Relaxed crystal structures

Zr2NCl2 (P-3m1), relaxed in r2SCAN:
{"group": "P-3m1", "cell": {"a": 3.432, "c": 9.118}, "sites": [["Zr", "2d", "1/3", "2/3", 0.1227], ["Cl", "2d", "2/3", "1/3", 0.317], ["N", "1a", 0, 0, 0]]}

Zr2PN (P63/mmc), relaxed in r2SCAN:
{"group": "P6_3/mmc", "cell": {"a": 3.417, "c": 11.999}, "sites": [["Zr", "4f", "1/3", "2/3", 0.102], ["P", "2d", "1/3", "2/3", 0.75], ["N", "2a", 0, 0, 0]]}

Zr2NH2 (P-3m1), relaxed in r2SCAN:
{"group": "P-3m1", "cell": {"a": 3.284, "c": 5.48}, "sites": [["Zr", "2d", "1/3", "2/3", 0.2332], ["H", "2d", "1/3", "2/3", 0.6138], ["N", "1a", 0, 0, 0]]}

Zr3N2 (Immm), relaxed in PBEsol:
{"group": "Immm", "cell": {"a": 3.251, "b": 4.492, "c": 9.792}, "sites": [["Zr", "2a", 0, 0, 0], ["Zr", "4i", 0, 0, 0.3194], ["N", "4j", 0.5, 0, 0.1635]]}

Zr2NH (P3m1), relaxed in PBEsol:
{"group": "P3m1", "cell": {"a": 3.26, "c": 5.329}, "sites": [["Zr", "1b", "1/3", "2/3", 0.2334], ["Zr", "1c", "2/3", "1/3", 0.7616], ["H", "1b", "1/3", "2/3", 0.6082], ["N", "1a", 0, 0, -0.0044]]}

HfZrN (P3m1), relaxed in PBEsol:
{"group": "P3m1", "cell": {"a": 3.231, "c": 5.173}, "sites": [["Zr", "1b", "1/3", "2/3", 0.245], ["Hf", "1c", "2/3", "1/3", 0.7592], ["N", "1a", 0, 0, -0.0039]]}
